Relaxed structures from a DFT study of these cases:
- a 2-atom Ag cluster on Ta(110)
- a single Ag adatom on Ta(110)
- a 3-atom Ag cluster on Ta(110)
- a 4-atom Ag cluster on Ta(110)
- a 5-atom Ag cluster on Ta(110)
- a 6-atom Ag cluster on Ta(110)

They can include metastable forms and reference structures, such as a clean host or a free molecule. Learned potentials proposed many of the starting structures, and made any amorphous part.

A slab (Ag6Ta96), relaxed in r2SCAN+rVV10 with the first 48 atoms held:
102
Lattice="11.4114 -8.0691 0 7.6076 10.7588 0 0 0 25.5" pbc="T T F"
Ta 7.608 -5.379 2
Ta 10.46 -5.379 2
Ta 3.804 -2.69 2
Ta 6.657 -2.69 2
Ta 9.51 -2.69 2
Ta 12.362 -2.69 2
Ta 0 0 2
Ta 2.853 0 2
Ta 5.706 0 2
Ta 8.559 0 2
Ta 11.411 0 2
Ta 14.264 0 2
Ta 1.902 2.69 2
Ta 4.755 2.69 2
Ta 7.608 2.69 2
Ta 10.46 2.69 2
Ta 13.313 2.69 2
Ta 16.166 2.69 2
Ta 3.804 5.379 2
Ta 6.657 5.379 2
Ta 9.51 5.379 2
Ta 12.362 5.379 2
Ta 5.706 8.069 2
Ta 8.559 8.069 2
Ta 9.51 -6.724 4.329
Ta 5.706 -4.035 4.329
Ta 8.559 -4.035 4.329
Ta 11.411 -4.035 4.329
Ta 1.902 -1.345 4.329
Ta 4.755 -1.345 4.329
Ta 7.608 -1.345 4.329
Ta 10.46 -1.345 4.329
Ta 13.313 -1.345 4.329
Ta 0.951 1.345 4.329
Ta 3.804 1.345 4.329
Ta 6.657 1.345 4.329
Ta 9.51 1.345 4.329
Ta 12.362 1.345 4.329
Ta 15.215 1.345 4.329
Ta 2.853 4.035 4.329
Ta 5.706 4.035 4.329
Ta 8.559 4.035 4.329
Ta 11.411 4.035 4.329
Ta 14.264 4.035 4.329
Ta 4.755 6.724 4.329
Ta 7.608 6.724 4.329
Ta 10.46 6.724 4.329
Ta 6.657 9.414 4.329
Ta 7.608 -5.38 6.641
Ta 10.464 -5.382 6.634
Ta 6.658 -2.691 6.644
Ta 9.51 -2.689 6.641
Ta 12.348 -2.702 6.623
Ta 0.01 0.011 6.616
Ta 2.864 -0.008 6.582
Ta 5.713 0 6.643
Ta 8.564 0.006 6.649
Ta 1.895 2.676 6.616
Ta 4.753 2.678 6.643
Ta 16.173 2.707 6.623
Ta 6.653 5.382 6.625
Ta 12.358 5.372 6.648
Ta 8.569 8.075 6.643
Ta 11.414 8.062 6.643
Ta 15.197 -2.701 6.658
Ta 11.41 0.004 6.66
Ta 14.26 0.003 6.691
Ta 17.122 0.021 6.658
Ta 7.604 2.694 6.662
Ta 10.456 2.693 6.66
Ta 13.309 2.69 6.66
Ta 9.504 5.382 6.662
Ta 9.522 -6.724 8.891
Ta 8.567 -4.041 8.869
Ta 11.416 -4.046 8.891
Ta 4.772 -1.357 8.903
Ta 13.248 -1.427 8.926
Ta 1.977 -1.3 8.874
Ta 7.611 -1.341 8.879
Ta 10.446 -1.346 8.894
Ta 16.096 -1.295 8.908
Ta 0.953 1.343 8.892
Ta 3.787 1.259 8.874
Ta 9.502 1.347 8.892
Ta 12.373 1.338 8.913
Ta 6.634 1.351 8.928
Ta 15.272 1.434 8.927
Ta 2.809 3.956 8.914
Ta 5.715 4.046 8.899
Ta 8.537 4.049 8.945
Ta 11.407 4.041 8.892
Ta 14.261 4.049 8.894
Ta 7.6 6.712 8.899
Ta 10.448 6.744 8.928
Ta 13.311 6.72 8.879
Ta 6.716 9.482 8.914
Ag 15.202 -2.652 11.134
Ag 17.078 0 11.134
Ag 14.15 0.081 11.071
Ag 4.787 2.682 11.067
Ag 8.58 8.04 11.066
Ag 6.755 5.309 11.152

A slab (Ag6Ta96), relaxed in r2SCAN+rVV10 with the first 48 atoms held:
102
Lattice="11.4114 -8.0691 0 7.6076 10.7588 0 0 0 25.5" pbc="T T F"
Ta 7.608 -5.379 2
Ta 10.46 -5.379 2
Ta 3.804 -2.69 2
Ta 6.657 -2.69 2
Ta 9.51 -2.69 2
Ta 12.362 -2.69 2
Ta 0 0 2
Ta 2.853 0 2
Ta 5.706 0 2
Ta 8.559 0 2
Ta 11.411 0 2
Ta 14.264 0 2
Ta 1.902 2.69 2
Ta 4.755 2.69 2
Ta 7.608 2.69 2
Ta 10.46 2.69 2
Ta 13.313 2.69 2
Ta 16.166 2.69 2
Ta 3.804 5.379 2
Ta 6.657 5.379 2
Ta 9.51 5.379 2
Ta 12.362 5.379 2
Ta 5.706 8.069 2
Ta 8.559 8.069 2
Ta 9.51 -6.724 4.329
Ta 5.706 -4.035 4.329
Ta 8.559 -4.035 4.329
Ta 11.411 -4.035 4.329
Ta 1.902 -1.345 4.329
Ta 4.755 -1.345 4.329
Ta 7.608 -1.345 4.329
Ta 10.46 -1.345 4.329
Ta 13.313 -1.345 4.329
Ta 0.951 1.345 4.329
Ta 3.804 1.345 4.329
Ta 6.657 1.345 4.329
Ta 9.51 1.345 4.329
Ta 12.362 1.345 4.329
Ta 15.215 1.345 4.329
Ta 2.853 4.035 4.329
Ta 5.706 4.035 4.329
Ta 8.559 4.035 4.329
Ta 11.411 4.035 4.329
Ta 14.264 4.035 4.329
Ta 4.755 6.724 4.329
Ta 7.608 6.724 4.329
Ta 10.46 6.724 4.329
Ta 6.657 9.414 4.329
Ta 12.379 -2.682 6.643
Ta 5.717 0.009 6.635
Ta 8.571 0.012 6.622
Ta 11.424 0.01 6.614
Ta 14.286 0.014 6.604
Ta 4.752 2.68 6.648
Ta 7.604 2.684 6.636
Ta 10.459 2.686 6.625
Ta 13.301 2.679 6.604
Ta 16.16 2.684 6.628
Ta 3.807 5.377 6.643
Ta 6.65 5.376 6.637
Ta 9.492 5.363 6.611
Ta 12.348 5.373 6.636
Ta 5.714 8.075 6.638
Ta 11.412 -8.065 6.655
Ta 10.444 -5.398 6.655
Ta 13.307 -5.385 6.671
Ta 3.803 -2.68 6.681
Ta 6.652 -2.692 6.703
Ta 9.518 -2.679 6.67
Ta 2.855 0.003 6.665
Ta 15.201 5.374 6.655
Ta 8.562 8.077 6.656
Ta 12.338 -6.73 8.941
Ta 8.512 -4.025 8.933
Ta 11.413 -4.044 8.89
Ta 14.261 -4.017 8.925
Ta 1.926 -1.349 8.925
Ta 4.819 -1.288 8.925
Ta 7.695 -1.28 8.93
Ta 10.545 -1.28 8.915
Ta 13.395 -1.287 8.871
Ta 6.657 1.349 8.889
Ta 9.522 1.346 8.886
Ta 12.363 1.348 8.879
Ta 15.222 1.335 8.884
Ta 3.801 1.352 8.908
Ta 5.702 4.029 8.878
Ta 8.558 4.028 8.87
Ta 11.395 4.018 8.891
Ta 14.201 3.981 8.875
Ta 17.071 3.983 8.922
Ta 4.77 6.729 8.888
Ta 7.582 6.724 8.884
Ta 10.384 6.661 8.873
Ta 6.662 9.416 8.902
Ta 13.228 6.664 8.961
Ag 11.325 8.086 11.046
Ag 10.596 -5.428 11.116
Ag 9.49 -2.678 11.136
Ag 12.402 -2.719 11.06
Ag 6.611 -2.627 11.117
Ag 15.241 5.328 11.109

A slab (Ag6Ta96), relaxed in r2SCAN+rVV10 with the first 48 atoms held:
102
Lattice="11.4114 -8.0691 0 7.6076 10.7588 0 0 0 25.5" pbc="T T F"
Ta 7.608 -5.379 2
Ta 10.46 -5.379 2
Ta 3.804 -2.69 2
Ta 6.657 -2.69 2
Ta 9.51 -2.69 2
Ta 12.362 -2.69 2
Ta 0 0 2
Ta 2.853 0 2
Ta 5.706 0 2
Ta 8.559 0 2
Ta 11.411 0 2
Ta 14.264 0 2
Ta 1.902 2.69 2
Ta 4.755 2.69 2
Ta 7.608 2.69 2
Ta 10.46 2.69 2
Ta 13.313 2.69 2
Ta 16.166 2.69 2
Ta 3.804 5.379 2
Ta 6.657 5.379 2
Ta 9.51 5.379 2
Ta 12.362 5.379 2
Ta 5.706 8.069 2
Ta 8.559 8.069 2
Ta 9.51 -6.724 4.329
Ta 5.706 -4.035 4.329
Ta 8.559 -4.035 4.329
Ta 11.411 -4.035 4.329
Ta 1.902 -1.345 4.329
Ta 4.755 -1.345 4.329
Ta 7.608 -1.345 4.329
Ta 10.46 -1.345 4.329
Ta 13.313 -1.345 4.329
Ta 0.951 1.345 4.329
Ta 3.804 1.345 4.329
Ta 6.657 1.345 4.329
Ta 9.51 1.345 4.329
Ta 12.362 1.345 4.329
Ta 15.215 1.345 4.329
Ta 2.853 4.035 4.329
Ta 5.706 4.035 4.329
Ta 8.559 4.035 4.329
Ta 11.411 4.035 4.329
Ta 14.264 4.035 4.329
Ta 4.755 6.724 4.329
Ta 7.608 6.724 4.329
Ta 10.46 6.724 4.329
Ta 6.657 9.414 4.329
Ta 6.648 -2.708 6.648
Ta 12.37 -2.679 6.628
Ta 8.563 0.015 6.642
Ta 11.42 0.017 6.609
Ta 14.265 -0.007 6.627
Ta 7.602 2.692 6.646
Ta 10.46 2.716 6.597
Ta 13.297 2.668 6.592
Ta 16.158 2.673 6.62
Ta 3.802 5.374 6.641
Ta 6.654 5.377 6.644
Ta 9.51 5.39 6.636
Ta 12.359 5.373 6.626
Ta 15.219 5.373 6.645
Ta 5.709 8.067 6.641
Ta 8.567 8.077 6.65
Ta 10.463 -5.381 6.682
Ta 13.307 -5.385 6.667
Ta 3.811 -2.686 6.657
Ta 9.515 -2.685 6.659
Ta 0.007 0.004 6.663
Ta 2.86 0.002 6.655
Ta 5.708 -0.01 6.674
Ta 4.747 2.681 6.655
Ta 14.207 3.946 8.828
Ta 12.306 -6.694 8.943
Ta 8.588 -4.058 8.944
Ta 11.454 -3.965 8.921
Ta 7.605 -1.351 8.894
Ta 1.924 -1.328 8.88
Ta 13.321 -1.343 8.887
Ta 16.161 -1.343 8.87
Ta 10.498 -1.245 8.874
Ta 3.802 1.329 8.888
Ta 6.682 1.34 8.928
Ta 12.359 1.347 8.88
Ta 15.213 1.323 8.88
Ta 9.532 1.449 8.867
Ta 2.858 4.03 8.894
Ta 5.695 4.024 8.878
Ta 11.389 4.041 8.881
Ta 17.062 3.959 8.908
Ta 8.555 4.056 8.888
Ta 7.61 6.727 8.869
Ta 10.462 6.727 8.892
Ta 13.293 6.661 8.918
Ta 6.663 9.406 8.893
Ta 4.809 -1.394 8.957
Ag 10.422 -5.385 11.137
Ag 9.713 -2.625 11.119
Ag 8.546 0.03 11.061
Ag 15.12 5.217 11.074
Ag 6.8 -2.733 11.176
Ag 8.564 -4.06 13.088

A slab (Ag6Ta96), relaxed in r2SCAN+rVV10 with the first 48 atoms held:
102
Lattice="11.4114 -8.0691 0 7.6076 10.7588 0 0 0 25.5" pbc="T T F"
Ta 7.608 -5.379 2
Ta 10.46 -5.379 2
Ta 3.804 -2.69 2
Ta 6.657 -2.69 2
Ta 9.51 -2.69 2
Ta 12.362 -2.69 2
Ta 0 0 2
Ta 2.853 0 2
Ta 5.706 0 2
Ta 8.559 0 2
Ta 11.411 0 2
Ta 14.264 0 2
Ta 1.902 2.69 2
Ta 4.755 2.69 2
Ta 7.608 2.69 2
Ta 10.46 2.69 2
Ta 13.313 2.69 2
Ta 16.166 2.69 2
Ta 3.804 5.379 2
Ta 6.657 5.379 2
Ta 9.51 5.379 2
Ta 12.362 5.379 2
Ta 5.706 8.069 2
Ta 8.559 8.069 2
Ta 9.51 -6.724 4.329
Ta 5.706 -4.035 4.329
Ta 8.559 -4.035 4.329
Ta 11.411 -4.035 4.329
Ta 1.902 -1.345 4.329
Ta 4.755 -1.345 4.329
Ta 7.608 -1.345 4.329
Ta 10.46 -1.345 4.329
Ta 13.313 -1.345 4.329
Ta 0.951 1.345 4.329
Ta 3.804 1.345 4.329
Ta 6.657 1.345 4.329
Ta 9.51 1.345 4.329
Ta 12.362 1.345 4.329
Ta 15.215 1.345 4.329
Ta 2.853 4.035 4.329
Ta 5.706 4.035 4.329
Ta 8.559 4.035 4.329
Ta 11.411 4.035 4.329
Ta 14.264 4.035 4.329
Ta 4.755 6.724 4.329
Ta 7.608 6.724 4.329
Ta 10.46 6.724 4.329
Ta 6.657 9.414 4.329
Ta 7.619 -5.375 6.637
Ta 10.478 -5.367 6.608
Ta 3.81 -2.679 6.626
Ta 6.671 -2.676 6.598
Ta 9.517 -2.697 6.616
Ta 12.369 -2.687 6.634
Ta 2.845 -0.004 6.641
Ta 5.695 0.004 6.622
Ta 8.541 -0.021 6.591
Ta 11.4 -0.013 6.619
Ta 14.256 -0.005 6.635
Ta 1.906 2.691 6.634
Ta 4.753 2.696 6.636
Ta 7.596 2.682 6.624
Ta 3.811 5.39 6.649
Ta 17.117 0.004 6.665
Ta 10.462 2.692 6.653
Ta 13.318 2.693 6.689
Ta 16.159 2.68 6.683
Ta 6.664 5.392 6.666
Ta 9.511 5.381 6.681
Ta 12.364 5.38 6.654
Ta 8.555 8.059 6.666
Ta 7.601 10.748 6.664
Ta 5.769 -3.962 8.834
Ta 9.439 1.256 8.827
Ta 9.578 -6.666 8.87
Ta 8.588 -4.027 8.895
Ta 11.415 -4.029 8.868
Ta 7.611 -1.351 8.863
Ta 10.459 -1.368 8.879
Ta 4.75 -1.321 8.878
Ta 13.313 -1.344 8.888
Ta 0.97 1.346 8.884
Ta 3.804 1.345 8.87
Ta 6.628 1.342 8.88
Ta 12.284 1.295 8.913
Ta 15.113 1.309 8.946
Ta 18.026 1.34 8.935
Ta 2.856 4.039 8.868
Ta 5.698 4.04 8.889
Ta 8.516 3.967 8.906
Ta 4.771 6.74 8.897
Ta 10.515 6.782 8.916
Ta 9.497 9.412 8.897
Ta 11.418 4.045 8.952
Ta 14.326 4.083 8.95
Ta 7.669 6.697 8.957
Ag 10.361 2.524 11.068
Ag 16.168 2.739 11.053
Ag 9.583 5.321 11.137
Ag 12.48 5.528 11.084
Ag 13.237 2.719 11.185
Ag 11.409 4.025 13.064

A slab (Ag6Ta96), relaxed in RPBE with the first 48 atoms held:
102
Lattice="11.5673 -8.1793 0 7.7115 10.9058 0 0 0 25.8483" pbc="T T F"
Ta 7.712 -5.453 2.027
Ta 10.603 -5.452 2.027
Ta 3.856 -2.727 2.027
Ta 6.748 -2.727 2.027
Ta 9.64 -2.727 2.027
Ta 12.531 -2.727 2.027
Ta 0 0 2.027
Ta 2.892 0 2.027
Ta 5.784 0 2.027
Ta 8.676 0 2.027
Ta 11.567 0 2.027
Ta 14.459 0 2.027
Ta 1.928 2.727 2.027
Ta 4.82 2.727 2.027
Ta 7.712 2.727 2.027
Ta 10.603 2.727 2.027
Ta 13.495 2.727 2.027
Ta 16.387 2.727 2.027
Ta 3.856 5.452 2.027
Ta 6.748 5.452 2.027
Ta 9.64 5.452 2.027
Ta 12.531 5.452 2.027
Ta 5.784 8.179 2.027
Ta 8.676 8.179 2.027
Ta 9.64 -6.816 4.388
Ta 5.784 -4.09 4.388
Ta 8.676 -4.09 4.388
Ta 11.567 -4.09 4.388
Ta 1.928 -1.363 4.388
Ta 4.82 -1.363 4.388
Ta 7.712 -1.363 4.388
Ta 10.603 -1.363 4.388
Ta 13.495 -1.363 4.388
Ta 0.964 1.363 4.388
Ta 3.856 1.363 4.388
Ta 6.748 1.363 4.388
Ta 9.64 1.363 4.388
Ta 12.531 1.363 4.388
Ta 15.423 1.363 4.388
Ta 2.892 4.09 4.388
Ta 5.784 4.09 4.388
Ta 8.676 4.09 4.388
Ta 11.567 4.09 4.388
Ta 14.459 4.09 4.388
Ta 4.82 6.816 4.388
Ta 7.712 6.816 4.388
Ta 10.603 6.816 4.388
Ta 6.748 9.542 4.388
Ta 10.607 -5.455 6.724
Ta 6.749 -2.727 6.734
Ta 9.642 -2.726 6.731
Ta 12.521 -2.739 6.715
Ta 0.01 0.009 6.704
Ta 2.904 -0.008 6.666
Ta 5.791 0.002 6.733
Ta 8.681 0.008 6.738
Ta 11.569 0.003 6.749
Ta 1.922 2.714 6.704
Ta 4.819 2.72 6.737
Ta 10.597 2.731 6.749
Ta 13.493 2.724 6.749
Ta 16.396 2.74 6.715
Ta 12.526 5.445 6.739
Ta 6.742 5.457 6.727
Ta 15.423 5.451 6.731
Ta 8.682 8.182 6.737
Ta 11.568 8.172 6.733
Ta 15.408 -2.735 6.756
Ta 14.459 0 6.788
Ta 17.355 0.017 6.757
Ta 7.705 2.734 6.754
Ta 9.63 5.457 6.754
Ta 9.648 -6.82 8.994
Ta 8.68 -4.093 8.975
Ta 11.573 -4.097 8.995
Ta 4.839 -1.377 9.008
Ta 7.718 -1.36 8.985
Ta 10.595 -1.36 8.998
Ta 13.442 -1.446 9.049
Ta 2.004 -1.316 8.978
Ta 16.321 -1.317 9.046
Ta 3.836 1.275 8.979
Ta 0.963 1.364 8.989
Ta 6.728 1.368 9.036
Ta 9.632 1.369 8.995
Ta 12.541 1.357 9.018
Ta 15.483 1.441 9.049
Ta 2.851 4.011 9.026
Ta 5.786 4.102 9.037
Ta 11.56 4.095 8.995
Ta 14.453 4.096 8.999
Ta 7.701 6.81 9.037
Ta 10.592 6.834 9.036
Ta 13.494 6.809 8.985
Ta 6.809 9.607 9.027
Ta 8.652 4.107 9.053
Ag 15.368 -2.703 11.322
Ag 17.312 0.042 11.321
Ag 14.235 0.159 11.26
Ag 4.899 2.631 11.253
Ag 6.957 5.307 11.345
Ag 8.791 8.137 11.255

A slab (Ag6Ta96), relaxed in PBEsol with the first 48 atoms held:
102
Lattice="11.3674 -8.038 0 7.5783 10.7173 0 0 0 25.4016" pbc="T T F"
Ta 7.579 -5.358 1.992
Ta 10.42 -5.358 1.992
Ta 3.789 -2.68 1.992
Ta 6.631 -2.68 1.992
Ta 9.473 -2.68 1.992
Ta 12.314 -2.68 1.992
Ta 0 0 1.992
Ta 2.842 0 1.992
Ta 5.684 0 1.992
Ta 8.526 0 1.992
Ta 11.367 0 1.992
Ta 14.209 0 1.992
Ta 1.895 2.68 1.992
Ta 4.737 2.68 1.992
Ta 7.579 2.68 1.992
Ta 10.42 2.68 1.992
Ta 13.262 2.68 1.992
Ta 16.104 2.68 1.992
Ta 3.789 5.358 1.992
Ta 6.631 5.358 1.992
Ta 9.473 5.358 1.992
Ta 12.314 5.358 1.992
Ta 5.684 8.038 1.992
Ta 8.526 8.038 1.992
Ta 9.473 -6.698 4.312
Ta 5.684 -4.019 4.312
Ta 8.526 -4.019 4.312
Ta 11.367 -4.019 4.312
Ta 1.895 -1.34 4.312
Ta 4.737 -1.34 4.312
Ta 7.579 -1.34 4.312
Ta 10.42 -1.34 4.312
Ta 13.262 -1.34 4.312
Ta 0.947 1.34 4.312
Ta 3.789 1.34 4.312
Ta 6.631 1.34 4.312
Ta 9.473 1.34 4.312
Ta 12.314 1.34 4.312
Ta 15.156 1.34 4.312
Ta 2.842 4.019 4.312
Ta 5.684 4.019 4.312
Ta 8.526 4.019 4.312
Ta 11.367 4.019 4.312
Ta 14.209 4.019 4.312
Ta 4.737 6.698 4.312
Ta 7.579 6.698 4.312
Ta 10.42 6.698 4.312
Ta 6.631 9.378 4.312
Ta 7.577 -5.359 6.614
Ta 10.423 -5.361 6.606
Ta 6.631 -2.679 6.618
Ta 9.473 -2.678 6.614
Ta 12.301 -2.691 6.595
Ta 15.139 -2.689 6.632
Ta 0.009 0.01 6.587
Ta 2.854 -0.008 6.553
Ta 5.693 0.002 6.615
Ta 8.531 0.008 6.623
Ta 11.368 0.005 6.634
Ta 17.055 0.02 6.632
Ta 1.889 2.668 6.587
Ta 4.736 2.669 6.615
Ta 7.575 2.684 6.636
Ta 10.415 2.683 6.634
Ta 13.257 2.677 6.634
Ta 16.11 2.696 6.595
Ta 6.627 5.362 6.597
Ta 9.467 5.36 6.636
Ta 12.309 5.351 6.623
Ta 8.535 8.042 6.615
Ta 11.369 8.029 6.615
Ta 14.205 0.003 6.666
Ta 9.482 -6.697 8.848
Ta 8.53 -4.022 8.828
Ta 11.37 -4.028 8.848
Ta 1.968 -1.298 8.833
Ta 7.581 -1.334 8.841
Ta 0.949 1.338 8.844
Ta 3.775 1.256 8.833
Ta 13.258 6.694 8.841
Ta 4.753 -1.351 8.857
Ta 13.198 -1.426 8.892
Ta 10.407 -1.337 8.852
Ta 16.032 -1.289 8.872
Ta 6.61 1.347 8.893
Ta 9.468 1.345 8.853
Ta 12.333 1.327 8.884
Ta 15.216 1.429 8.892
Ta 2.799 3.94 8.88
Ta 5.693 4.032 8.858
Ta 8.504 4.034 8.912
Ta 11.361 4.022 8.853
Ta 14.203 4.031 8.852
Ta 7.57 6.685 8.858
Ta 10.406 6.716 8.893
Ta 6.691 9.444 8.88
Ag 14.119 0.064 11.013
Ag 4.767 2.684 11.005
Ag 8.532 8.007 11.005
Ag 15.16 -2.64 11.082
Ag 17.016 -0.017 11.082
Ag 6.718 5.297 11.092

A slab (Ag6Ta96), relaxed in RPBE with the first 48 atoms held:
102
Lattice="11.5673 -8.1793 0 7.7115 10.9058 0 0 0 25.8483" pbc="T T F"
Ta 7.712 -5.453 2.027
Ta 10.603 -5.452 2.027
Ta 3.856 -2.727 2.027
Ta 6.748 -2.727 2.027
Ta 9.64 -2.727 2.027
Ta 12.531 -2.727 2.027
Ta 0 0 2.027
Ta 2.892 0 2.027
Ta 5.784 0 2.027
Ta 8.676 0 2.027
Ta 11.567 0 2.027
Ta 14.459 0 2.027
Ta 1.928 2.727 2.027
Ta 4.82 2.727 2.027
Ta 7.712 2.727 2.027
Ta 10.603 2.727 2.027
Ta 13.495 2.727 2.027
Ta 16.387 2.727 2.027
Ta 3.856 5.452 2.027
Ta 6.748 5.452 2.027
Ta 9.64 5.452 2.027
Ta 12.531 5.452 2.027
Ta 5.784 8.179 2.027
Ta 8.676 8.179 2.027
Ta 9.64 -6.816 4.388
Ta 5.784 -4.09 4.388
Ta 8.676 -4.09 4.388
Ta 11.567 -4.09 4.388
Ta 1.928 -1.363 4.388
Ta 4.82 -1.363 4.388
Ta 7.712 -1.363 4.388
Ta 10.603 -1.363 4.388
Ta 13.495 -1.363 4.388
Ta 0.964 1.363 4.388
Ta 3.856 1.363 4.388
Ta 6.748 1.363 4.388
Ta 9.64 1.363 4.388
Ta 12.531 1.363 4.388
Ta 15.423 1.363 4.388
Ta 2.892 4.09 4.388
Ta 5.784 4.09 4.388
Ta 8.676 4.09 4.388
Ta 11.567 4.09 4.388
Ta 14.459 4.09 4.388
Ta 4.82 6.816 4.388
Ta 7.712 6.816 4.388
Ta 10.603 6.816 4.388
Ta 6.748 9.542 4.388
Ta 7.716 -5.457 6.743
Ta 3.865 -2.723 6.75
Ta 6.74 -2.743 6.747
Ta 12.535 -2.717 6.721
Ta 2.9 0.002 6.747
Ta 8.679 0.012 6.739
Ta 11.573 0.013 6.709
Ta 14.46 -0.007 6.718
Ta 4.812 2.716 6.747
Ta 7.708 2.727 6.738
Ta 13.483 2.707 6.688
Ta 16.38 2.712 6.713
Ta 10.605 2.751 6.688
Ta 3.852 5.447 6.733
Ta 12.528 5.446 6.717
Ta 6.745 5.45 6.736
Ta 9.64 5.462 6.727
Ta 5.786 8.179 6.733
Ta 8.684 8.187 6.741
Ta 10.604 -5.452 6.778
Ta 13.487 -5.457 6.757
Ta 9.643 -2.721 6.761
Ta 0.006 0.006 6.754
Ta 5.789 -0.011 6.769
Ta 12.478 -6.784 9.049
Ta 11.596 -4.017 9.041
Ta 7.716 -1.368 9.031
Ta 13.498 -1.361 8.989
Ta 16.382 -1.363 8.979
Ta 1.949 -1.346 8.987
Ta 10.633 -1.278 9.012
Ta 3.856 1.348 8.996
Ta 15.424 1.345 8.988
Ta 6.773 1.362 9.037
Ta 12.533 1.366 8.984
Ta 9.666 1.461 8.981
Ta 14.412 4.012 8.958
Ta 17.298 4.021 9.028
Ta 2.892 4.087 9
Ta 5.774 4.08 8.989
Ta 8.672 4.11 8.997
Ta 11.547 4.093 8.986
Ta 7.711 6.818 8.981
Ta 10.603 6.816 8.997
Ta 13.473 6.75 9.03
Ta 6.754 9.537 8.999
Ta 8.696 -4.115 9.075
Ta 4.878 -1.416 9.065
Ag 10.659 -5.513 11.322
Ag 9.803 -2.691 11.317
Ag 8.601 0.116 11.254
Ag 15.349 5.289 11.282
Ag 6.796 -2.751 11.361
Ag 8.651 -4.1 13.424

A slab (Ag6Ta96), relaxed in PBEsol with the first 48 atoms held:
102
Lattice="11.3674 -8.038 0 7.5783 10.7173 0 0 0 25.4016" pbc="T T F"
Ta 7.579 -5.358 1.992
Ta 10.42 -5.358 1.992
Ta 3.789 -2.68 1.992
Ta 6.631 -2.68 1.992
Ta 9.473 -2.68 1.992
Ta 12.314 -2.68 1.992
Ta 0 0 1.992
Ta 2.842 0 1.992
Ta 5.684 0 1.992
Ta 8.526 0 1.992
Ta 11.367 0 1.992
Ta 14.209 0 1.992
Ta 1.895 2.68 1.992
Ta 4.737 2.68 1.992
Ta 7.579 2.68 1.992
Ta 10.42 2.68 1.992
Ta 13.262 2.68 1.992
Ta 16.104 2.68 1.992
Ta 3.789 5.358 1.992
Ta 6.631 5.358 1.992
Ta 9.473 5.358 1.992
Ta 12.314 5.358 1.992
Ta 5.684 8.038 1.992
Ta 8.526 8.038 1.992
Ta 9.473 -6.698 4.312
Ta 5.684 -4.019 4.312
Ta 8.526 -4.019 4.312
Ta 11.367 -4.019 4.312
Ta 1.895 -1.34 4.312
Ta 4.737 -1.34 4.312
Ta 7.579 -1.34 4.312
Ta 10.42 -1.34 4.312
Ta 13.262 -1.34 4.312
Ta 0.947 1.34 4.312
Ta 3.789 1.34 4.312
Ta 6.631 1.34 4.312
Ta 9.473 1.34 4.312
Ta 12.314 1.34 4.312
Ta 15.156 1.34 4.312
Ta 2.842 4.019 4.312
Ta 5.684 4.019 4.312
Ta 8.526 4.019 4.312
Ta 11.367 4.019 4.312
Ta 14.209 4.019 4.312
Ta 4.737 6.698 4.312
Ta 7.579 6.698 4.312
Ta 10.42 6.698 4.312
Ta 6.631 9.378 4.312
Ta 7.583 -5.364 6.621
Ta 13.255 -5.365 6.641
Ta 3.797 -2.674 6.632
Ta 6.621 -2.697 6.623
Ta 9.478 -2.675 6.635
Ta 12.322 -2.671 6.601
Ta 0.008 0.006 6.638
Ta 2.849 0.002 6.632
Ta 5.685 -0.01 6.649
Ta 8.53 0.015 6.615
Ta 11.376 0.014 6.584
Ta 14.211 -0.008 6.599
Ta 4.73 2.67 6.63
Ta 7.572 2.681 6.62
Ta 10.419 2.705 6.571
Ta 13.248 2.659 6.566
Ta 16.098 2.664 6.593
Ta 3.787 5.352 6.615
Ta 6.628 5.356 6.619
Ta 9.473 5.37 6.609
Ta 12.311 5.354 6.599
Ta 5.687 8.036 6.614
Ta 8.534 8.046 6.624
Ta 10.423 -5.36 6.658
Ta 1.915 -1.322 8.843
Ta 13.27 -1.339 8.846
Ta 16.1 -1.339 8.831
Ta 10.458 -1.241 8.842
Ta 12.313 1.342 8.837
Ta 15.156 1.317 8.84
Ta 9.494 1.442 8.832
Ta 14.154 3.932 8.791
Ta 5.674 4.007 8.842
Ta 8.522 4.039 8.845
Ta 11.345 4.027 8.841
Ta 7.581 6.701 8.835
Ta 12.258 -6.666 8.911
Ta 8.555 -4.043 8.912
Ta 11.409 -3.949 8.889
Ta 4.79 -1.389 8.922
Ta 7.574 -1.346 8.857
Ta 3.788 1.324 8.851
Ta 6.657 1.336 8.894
Ta 16.997 3.944 8.876
Ta 2.847 4.014 8.854
Ta 13.241 6.636 8.886
Ta 10.421 6.701 8.851
Ta 6.637 9.37 8.852
Ag 8.517 0.016 11.004
Ag 15.061 5.2 11.019
Ag 10.372 -5.355 11.081
Ag 6.786 -2.724 11.12
Ag 9.673 -2.613 11.068
Ag 8.533 -4.052 13.018
